Relaxed structures: I4/mmm Sr2ZnN2(001) on Fd-3m La2Sn2O7(100)

4 cells of Sr2ZnN2(001) on 1 of La2Sn2O7(100), with [100] along [011]; the film is strained by −1.5% and −1.5% in the plane and +0.8% along its normal. The learned potential PET-MAD placed the film on the substrate, for up to three pairs of terminations. DFT then relaxed up to 6 Å on each side of the interface, with the rest of the substrate held and the rest of the film rigid, and the same atoms of each slab alone.

The interface (14 La, 32 N, 49 O, 14 Sn, 32 Sr and 16 Zn atoms), relaxed in r2SCAN+rVV10:
157
Lattice="7.5693 0 0 0 7.5693 0 0 0 60.48" pbc="T T F"
O 2.371 5.312 7.712
La 0.355 5.143 8.927
Sn 3.703 5.51 9.096
O 5.357 4.564 9.678
O 4.165 7.289 9.783
O 0.045 7.038 9.956
O 2.5 2.347 10.291
O 2.227 5.332 10.419
O 0.009 3.722 10.785
La 2.046 0.318 11.085
La 5.886 7.566 11.415
Sn 1.935 3.702 11.622
Sn 5.741 3.844 11.592
O 3.889 3.81 12.415
O 3.84 0.027 12.704
O 6.057 2.164 12.673
O 6.036 5.465 12.717
O 1.599 2.163 12.905
O 1.573 5.165 12.987
O 0.005 0 13.318
La 3.709 5.725 14.102
La 3.775 1.84 14.154
Sn 0.015 1.865 14.173
Sn 0.011 5.699 14.168
O 0 3.785 15.008
O 1.554 1.554 15.486
O 6.015 1.554 15.486
O 3.785 3.785 15.486
O 1.554 6.015 15.486
O 6.015 6.015 15.486
O 3.785 0 15.964
Sn 1.892 0 16.824
Sn 5.677 0 16.824
La 1.892 3.785 16.824
La 5.677 3.785 16.824
O 0 0 17.684
O 2.23 1.554 18.162
O 5.339 1.554 18.162
O 0 3.785 18.162
O 2.23 6.015 18.162
O 5.339 6.015 18.162
O 3.785 3.785 18.64
La 0 1.892 19.5
Sn 3.785 1.892 19.5
La 0 5.677 19.5
Sn 3.785 5.677 19.5
O 3.785 0 20.36
O 0 0 20.838
O 2.23 2.23 20.838
O 5.339 2.23 20.838
O 2.23 5.339 20.838
O 5.339 5.339 20.838
O 0 3.785 21.316
Sn 1.902 3.769 22.139
La 1.935 0.038 22.153
La 5.652 0.078 22.218
Sn 5.668 3.768 22.176
O 3.777 3.794 22.949
O 1.615 2.21 23.444
O 6.114 2.235 23.465
O 1.54 5.33 23.553
O 5.901 5.324 23.64
O 3.778 7.533 23.579
O 7.562 7.513 23.889
La 3.668 5.472 24.737
Sn 0.122 1.859 24.764
Sn 7.529 5.67 24.77
La 3.58 1.712 25.227
O 0.058 3.797 25.56
O 1.532 1.235 26.073
O 6.254 1.493 26.132
O 3.813 3.74 26.08
O 7.248 6.21 26.705
O 4.54 6.152 26.908
La 5.79 3.744 27.146
Sn 5.775 0.051 27.435
O 4.246 1.45 27.599
Sr 1.28 1.667 28.468
Sr 0.607 5.622 29.023
N 6.489 0.08 29.334
Sr 4.001 5.625 29.279
N 6.101 3.959 29.466
N 2.38 3.714 29.629
Sr 4.297 1.889 29.816
N 2.41 7.444 29.765
Zn 6.342 7.546 31.17
Zn 6.237 3.907 31.297
Zn 2.271 3.785 31.424
Zn 2.289 7.528 31.531
N 6.156 0.017 32.976
N 6.159 3.803 33.118
N 2.358 3.805 33.245
N 2.36 0.032 33.336
Sr 0.475 1.918 33.354
Sr 4.252 1.916 33.435
Sr 0.484 5.688 33.416
Sr 4.253 5.695 33.365
Sr 2.367 0.019 35.756
Sr 6.152 0.019 35.756
Sr 2.367 3.804 35.756
Sr 6.152 3.804 35.756
N 0.475 1.912 35.966
N 4.259 1.912 35.966
N 0.475 5.696 35.966
N 4.259 5.696 35.966
Zn 0.475 1.912 37.795
Zn 4.259 1.912 37.795
Zn 0.475 5.697 37.795
Zn 4.259 5.697 37.795
N 0.475 1.912 39.623
N 4.259 1.912 39.623
N 0.475 5.696 39.623
N 4.259 5.696 39.623
Sr 2.367 0.02 39.834
Sr 6.152 0.02 39.834
Sr 2.367 3.804 39.834
Sr 6.152 3.804 39.834
Sr 0.475 1.912 42.2
Sr 4.259 1.912 42.2
Sr 0.475 5.697 42.2
Sr 4.259 5.697 42.2
N 2.367 0.019 42.411
N 6.152 0.019 42.411
N 2.367 3.804 42.411
N 6.152 3.804 42.411
Zn 2.367 0.019 44.239
Zn 6.151 0.019 44.239
Zn 2.367 3.804 44.239
Zn 6.151 3.804 44.239
N 2.367 0.019 46.067
N 6.151 0.019 46.067
N 2.367 3.804 46.067
N 6.151 3.804 46.067
Sr 0.475 1.912 46.278
Sr 4.259 1.912 46.278
Sr 0.475 5.697 46.278
Sr 4.259 5.697 46.278
Sr 2.363 0.019 48.64
Sr 6.147 0.019 48.64
Sr 2.363 3.804 48.64
Sr 6.147 3.804 48.64
N 0.473 1.911 48.831
N 4.257 1.911 48.831
N 0.473 5.696 48.831
N 4.257 5.696 48.831
Zn 0.475 1.913 50.655
Zn 4.26 1.913 50.655
Zn 0.475 5.698 50.655
Zn 4.26 5.698 50.655
N 0.477 1.911 52.474
N 4.261 1.911 52.474
N 0.477 5.696 52.474
N 4.261 5.696 52.474
Sr 2.371 0.021 52.788
Sr 6.156 0.021 52.788
Sr 2.371 3.806 52.788
Sr 6.156 3.806 52.788

The strained slab of I4/mmm Sr2ZnN2(001) alone (32 N, 32 Sr and 16 Zn atoms), relaxed in r2SCAN+rVV10:
80
Lattice="7.5693 0 0 0 7.5693 0 0 0 38.4" pbc="T T F"
Sr 0.495 1.905 7.474
Sr 4.28 1.904 7.474
Sr 0.494 5.69 7.474
Sr 4.278 5.688 7.475
N 2.385 0.012 7.727
N 6.169 0.013 7.727
N 2.384 3.797 7.727
N 6.169 3.797 7.727
Zn 2.386 0.011 9.551
Zn 6.171 0.012 9.551
Zn 2.386 3.796 9.551
Zn 6.171 3.796 9.551
N 2.387 0.01 11.373
N 6.172 0.01 11.373
N 2.387 3.795 11.373
N 6.172 3.795 11.373
Sr 0.495 1.902 11.59
Sr 4.28 1.902 11.59
Sr 0.495 5.687 11.59
Sr 4.28 5.687 11.59
Sr 2.388 0.009 13.938
Sr 6.173 0.009 13.938
Sr 2.388 3.794 13.938
Sr 6.173 3.794 13.938
N 0.495 1.902 14.149
N 4.28 1.902 14.149
N 0.495 5.686 14.149
N 4.28 5.686 14.149
Zn 0.495 1.902 15.977
Zn 4.28 1.902 15.977
Zn 0.495 5.686 15.977
Zn 4.28 5.686 15.977
N 0.495 1.902 17.805
N 4.28 1.902 17.805
N 0.495 5.686 17.805
N 4.28 5.686 17.805
Sr 2.388 0.009 18.016
Sr 6.172 0.009 18.016
Sr 2.388 3.794 18.016
Sr 6.172 3.794 18.016
Sr 0.496 1.902 20.382
Sr 4.28 1.902 20.382
Sr 0.496 5.686 20.382
Sr 4.28 5.686 20.382
N 2.388 0.009 20.593
N 6.172 0.009 20.593
N 2.388 3.794 20.593
N 6.172 3.794 20.593
Zn 2.388 0.009 22.421
Zn 6.172 0.009 22.421
Zn 2.388 3.794 22.421
Zn 6.172 3.794 22.421
N 2.388 0.009 24.249
N 6.172 0.009 24.249
N 2.388 3.794 24.249
N 6.172 3.794 24.249
Sr 0.495 1.902 24.46
Sr 4.28 1.902 24.46
Sr 0.495 5.686 24.46
Sr 4.28 5.686 24.46
Sr 2.384 0.009 26.822
Sr 6.168 0.009 26.822
Sr 2.384 3.794 26.822
Sr 6.168 3.794 26.822
N 0.493 1.901 27.013
N 4.278 1.901 27.013
N 0.493 5.686 27.013
N 4.278 5.686 27.013
Zn 0.496 1.903 28.837
Zn 4.281 1.903 28.837
Zn 0.496 5.688 28.837
Zn 4.281 5.688 28.837
N 0.498 1.901 30.657
N 4.282 1.901 30.657
N 0.498 5.686 30.657
N 4.282 5.686 30.657
Sr 2.392 0.011 30.971
Sr 6.176 0.011 30.971
Sr 2.392 3.796 30.971
Sr 6.176 3.796 30.971

The interface (14 La, 32 N, 49 O, 14 Sn, 32 Sr and 16 Zn atoms), relaxed in r2SCAN+rVV10:
157
Lattice="7.5693 0 0 0 7.5693 0 0 0 57.6" pbc="T T F"
Sn 3.788 1.858 6.985
La 7.564 5.153 7.014
O 3.788 7.557 7.545
O 7.568 7.235 7.775
O 2.194 2.33 8.024
O 5.38 2.328 8.028
O 1.998 5.298 8.068
O 5.567 5.295 8.069
O 0 3.703 8.813
La 1.86 7.494 9.11
La 5.706 7.495 9.116
Sn 1.9 3.805 9.455
Sn 5.671 3.805 9.457
O 3.785 3.799 10.26
O 3.782 7.556 10.579
O 1.6 2.229 10.748
O 5.968 2.231 10.75
O 1.589 5.351 10.779
O 5.979 5.352 10.777
O 7.565 0.002 11.138
Sn -0.001 1.875 12.01
La 3.782 1.855 11.975
Sn 0 5.702 12.032
La 3.783 5.716 11.999
O 0 3.785 12.895
O 1.554 1.554 13.373
O 6.015 1.554 13.373
O 3.785 3.785 13.373
O 1.554 6.015 13.373
O 6.015 6.015 13.373
O 3.785 0 13.852
Sn 1.892 0 14.711
Sn 5.677 0 14.711
La 1.892 3.785 14.711
La 5.677 3.785 14.711
O 0 0 15.572
O 2.23 1.554 16.05
O 5.339 1.554 16.05
O 0 3.785 16.05
O 2.23 6.015 16.05
O 5.339 6.015 16.05
O 3.785 3.785 16.528
La 0 1.892 17.388
Sn 3.785 1.892 17.388
La 0 5.677 17.388
Sn 3.785 5.677 17.388
O 3.785 0 18.248
O 0 0 18.726
O 2.23 2.23 18.726
O 5.339 2.23 18.726
O 2.23 5.339 18.726
O 5.339 5.339 18.726
O 0 3.785 19.204
La 1.932 0.001 20.033
Sn 5.669 3.786 20.022
La 5.63 7.566 19.991
Sn 1.886 3.787 20.071
O 3.783 3.781 20.927
O 5.995 2.199 21.326
O 5.966 5.379 21.343
O 1.61 2.173 21.431
O 1.583 5.407 21.429
O 3.806 7.549 21.431
O 0.082 0.011 21.933
La 3.886 1.924 22.745
Sn 7.542 1.888 22.655
La 3.808 5.588 22.733
Sn 7.496 5.725 22.671
O 0.12 3.812 23.136
O 5.969 1.684 23.99
O 5.886 5.876 24.027
O 3.936 3.756 24.339
O 3.563 7.565 24.296
O 1.114 1.768 24.527
O 1.013 5.915 24.537
La 6.186 3.772 24.878
Sn 1.799 0.037 25.108
Sr 4.63 6.45 26.288
Sr 3.52 2.614 26.541
Sr 7.56 1.907 27.045
N 2.305 0.113 27.074
Sr 0.404 5.609 27.112
N 5.76 3.93 27.242
N 6.336 7.474 27.626
N 1.689 3.614 27.67
Zn 2.14 0.176 28.932
Zn 5.773 3.977 29.076
Zn 5.946 0.096 29.342
Zn 2.033 3.872 29.381
N 2.078 0.188 30.75
N 5.871 3.977 30.906
N 5.839 0.198 31.152
Sr 0.177 2.078 31.176
Sr 3.989 2.069 31.169
N 2.112 3.988 31.18
Sr 0.191 5.854 31.191
Sr 3.97 5.855 31.159
Sr 2.082 0.184 33.574
Sr 5.867 0.184 33.574
Sr 2.082 3.968 33.574
Sr 5.867 3.968 33.574
N 0.19 2.076 33.784
N 3.974 2.076 33.784
N 0.19 5.86 33.784
N 3.974 5.86 33.784
Zn 0.19 2.076 35.612
Zn 3.974 2.076 35.612
Zn 0.19 5.861 35.612
Zn 3.974 5.861 35.612
N 0.19 2.076 37.44
N 3.974 2.076 37.44
N 0.19 5.86 37.44
N 3.974 5.86 37.44
Sr 2.082 0.184 37.651
Sr 5.867 0.184 37.651
Sr 2.082 3.968 37.651
Sr 5.867 3.968 37.651
Sr 0.19 2.076 40.018
Sr 3.974 2.076 40.018
Sr 0.19 5.861 40.018
Sr 3.974 5.861 40.018
N 2.082 0.183 40.228
N 5.867 0.183 40.228
N 2.082 3.968 40.228
N 5.867 3.968 40.228
Zn 2.082 0.184 42.056
Zn 5.867 0.184 42.056
Zn 2.082 3.968 42.056
Zn 5.867 3.968 42.056
N 2.082 0.183 43.885
N 5.867 0.183 43.885
N 2.082 3.968 43.885
N 5.867 3.968 43.885
Sr 0.19 2.076 44.096
Sr 3.974 2.076 44.096
Sr 0.19 5.861 44.096
Sr 3.974 5.861 44.096
Sr 2.078 0.183 46.458
Sr 5.863 0.183 46.458
Sr 2.078 3.968 46.458
Sr 5.863 3.968 46.458
N 0.188 2.075 46.649
N 3.972 2.075 46.649
N 0.188 5.86 46.649
N 3.972 5.86 46.649
Zn 0.19 2.077 48.473
Zn 3.975 2.077 48.473
Zn 0.19 5.862 48.473
Zn 3.975 5.862 48.473
N 0.192 2.075 50.292
N 3.977 2.075 50.292
N 0.192 5.86 50.292
N 3.977 5.86 50.292
Sr 2.086 0.185 50.606
Sr 5.871 0.185 50.606
Sr 2.086 3.97 50.606
Sr 5.871 3.97 50.606

The slab of Fd-3m La2Sn2O7(100) alone (14 La, 49 O and 14 Sn atoms), relaxed in r2SCAN+rVV10:
77
Lattice="7.5693 0 0 0 7.5693 0 0 0 32" pbc="T T F"
Sn 3.788 1.858 6.959
La 7.564 5.153 6.988
O 3.788 7.557 7.519
O 7.568 7.235 7.75
O 2.194 2.33 7.998
O 5.38 2.328 8.002
O 1.998 5.298 8.043
O 5.567 5.295 8.043
O 0 3.703 8.787
La 1.86 7.494 9.085
La 5.706 7.495 9.091
Sn 1.9 3.805 9.429
Sn 5.671 3.805 9.432
O 3.785 3.799 10.234
O 3.782 7.556 10.554
O 1.6 2.229 10.723
O 5.968 2.231 10.724
O 1.589 5.351 10.754
O 5.979 5.352 10.751
O 7.565 0.002 11.112
La 3.782 1.855 11.949
Sn -0.001 1.875 11.985
Sn 0 5.702 12.007
La 3.783 5.716 11.973
O 0 3.785 12.87
O 1.554 1.554 13.348
O 6.015 1.554 13.348
O 3.785 3.785 13.348
O 1.554 6.015 13.348
O 6.015 6.015 13.348
O 3.785 0 13.826
Sn 1.892 0 14.686
Sn 5.677 0 14.686
La 1.892 3.785 14.686
La 5.677 3.785 14.686
O 0 0 15.546
O 2.23 1.554 16.024
O 5.339 1.554 16.024
O 0 3.785 16.024
O 2.23 6.015 16.024
O 5.339 6.015 16.024
O 3.785 3.785 16.502
La 0 1.892 17.362
Sn 3.785 1.892 17.362
La 0 5.677 17.362
Sn 3.785 5.677 17.362
O 3.785 0 18.222
O 0 0 18.7
O 2.23 2.23 18.7
O 5.339 2.23 18.7
O 2.23 5.339 18.7
O 5.339 5.339 18.7
O 0 3.785 19.178
La 5.556 0 19.918
Sn 5.685 3.785 20.017
La 1.936 0 20.083
Sn 1.915 3.785 20.059
O 3.831 3.785 20.918
O 6.07 2.097 21.244
O 6.07 5.472 21.244
O 3.812 0 21.391
O 1.561 2.209 21.387
O 1.561 5.36 21.387
O 0.584 0.001 22.486
Sn 7.526 1.939 22.653
Sn 7.526 5.631 22.653
La 3.91 1.936 22.874
La 3.91 5.633 22.874
O 7.497 3.785 23.22
O 5.984 1.745 23.977
O 5.984 5.825 23.977
O 3.427 0 24.22
O 4.14 3.785 24.25
Sn 1.516 0 24.489
O 1.148 1.874 24.49
O 1.149 5.695 24.49
La 6.171 3.785 25.079

The interface (14 La, 32 N, 49 O, 14 Sn, 32 Sr and 16 Zn atoms), relaxed in r2SCAN+rVV10:
157
Lattice="7.5693 0 0 0 7.5693 0 0 0 60.48" pbc="T T F"
O 2.099 5.888 7.044
O 5.457 5.877 7.036
La 7.564 5.438 7.882
Sn 3.781 5.92 8.054
O 3.782 0.034 9.236
O 7.566 7.157 9.389
O 2.341 5.162 9.525
O 5.231 5.166 9.524
O 0 3.719 9.977
La 1.871 7.433 10.608
La 5.694 7.432 10.609
Sn 1.823 3.87 10.916
Sn 5.745 3.87 10.914
O 3.784 3.662 11.644
O 1.549 2.185 12.005
O 6.021 2.187 12.005
O 3.783 7.54 12.115
O 1.559 5.381 12.199
O 6.011 5.38 12.198
O 7.566 0.009 12.631
Sn 0 1.873 13.438
La 3.784 1.853 13.412
Sn 0 5.726 13.504
La 3.785 5.713 13.472
O 0 3.785 14.314
O 1.554 1.554 14.792
O 6.015 1.554 14.792
O 3.785 3.785 14.792
O 1.554 6.015 14.792
O 6.015 6.015 14.792
O 3.785 0 15.27
Sn 1.892 0 16.13
Sn 5.677 0 16.13
La 1.892 3.785 16.13
La 5.677 3.785 16.13
O 0 0 16.99
O 2.23 1.554 17.468
O 5.339 1.554 17.468
O 0 3.785 17.468
O 2.23 6.015 17.468
O 5.339 6.015 17.468
O 3.785 3.785 17.946
La 0 1.892 18.806
Sn 3.785 1.892 18.806
La 0 5.677 18.806
Sn 3.785 5.677 18.806
O 3.785 0 19.666
O 0 0 20.144
O 2.23 2.23 20.144
O 5.339 2.23 20.144
O 2.23 5.339 20.144
O 5.339 5.339 20.144
O 0 3.785 20.622
Sn 5.648 3.784 21.449
La 1.921 0 21.502
La 5.646 0 21.467
Sn 1.913 3.785 21.487
O 3.787 3.784 22.326
O 3.803 0 22.842
O 5.979 2.24 22.781
O 5.978 5.329 22.781
O 1.603 2.234 22.887
O 1.603 5.335 22.889
O 0.046 7.568 23.236
Sn 7.507 1.924 24.063
Sn 7.506 5.644 24.062
La 3.84 1.919 24.262
La 3.84 5.65 24.262
O 0.034 3.785 24.986
O 6.078 1.48 25.428
O 6.08 6.089 25.429
O 4.085 3.785 25.613
O 3.672 7.569 25.744
Sn 5.417 0 26.756
La 5.899 3.784 26.889
O 5.478 1.618 27.96
O 5.477 5.95 27.959
Sr 3.643 1.848 29.773
Sr 3.643 5.718 29.773
Sr 7.248 1.812 29.888
Sr 7.248 5.755 29.888
N 1.651 3.783 30.184
N 5.472 3.784 30.192
N 1.662 7.568 30.21
N 5.425 7.568 30.497
Zn 1.657 3.782 31.996
Zn 5.45 3.782 32.009
Zn 1.678 7.567 32.021
Zn 5.425 7.567 32.254
N 1.659 3.781 33.842
N 5.446 3.781 33.843
N 1.665 7.566 33.857
Sr 3.547 1.896 34.064
Sr 7.343 1.891 34.069
Sr 3.547 5.667 34.064
Sr 7.343 5.671 34.069
N 5.443 7.566 34.054
Sr 1.661 3.781 36.45
Sr 5.446 3.781 36.45
Sr 1.661 7.566 36.45
Sr 5.446 7.566 36.45
N 3.553 1.889 36.66
N 7.338 1.889 36.66
N 3.553 5.673 36.66
N 7.338 5.673 36.66
Zn 3.553 1.889 38.488
Zn 7.338 1.889 38.488
Zn 3.553 5.674 38.488
Zn 7.338 5.674 38.488
N 3.553 1.889 40.316
N 7.338 1.889 40.316
N 3.553 5.673 40.316
N 7.338 5.673 40.316
Sr 1.661 3.781 40.527
Sr 5.446 3.781 40.527
Sr 1.661 7.566 40.527
Sr 5.446 7.566 40.527
Sr 3.553 1.889 42.894
Sr 7.338 1.889 42.894
Sr 3.553 5.674 42.894
Sr 7.338 5.674 42.894
N 1.661 3.781 43.104
N 5.446 3.781 43.104
N 1.661 7.566 43.104
N 5.446 7.566 43.104
Zn 1.661 3.781 44.932
Zn 5.445 3.781 44.932
Zn 1.661 7.566 44.932
Zn 5.445 7.566 44.932
N 1.661 3.781 46.76
N 5.445 3.781 46.76
N 1.661 7.566 46.76
N 5.445 7.566 46.76
Sr 3.553 1.889 46.971
Sr 7.338 1.889 46.971
Sr 3.553 5.674 46.971
Sr 7.338 5.674 46.971
Sr 1.657 3.781 49.333
Sr 5.441 3.781 49.333
Sr 1.657 7.566 49.333
Sr 5.441 7.566 49.333
N 3.551 1.889 49.524
N 7.336 1.889 49.524
N 3.551 5.673 49.524
N 7.336 5.673 49.524
Zn 3.554 1.89 51.348
Zn 7.338 1.89 51.348
Zn 3.554 5.675 51.348
Zn 7.338 5.675 51.348
N 3.555 1.889 53.168
N 7.34 1.889 53.168
N 3.555 5.673 53.168
N 7.34 5.673 53.168
Sr 1.665 3.783 53.482
Sr 5.45 3.783 53.482
Sr 1.665 7.568 53.482
Sr 5.45 7.568 53.482
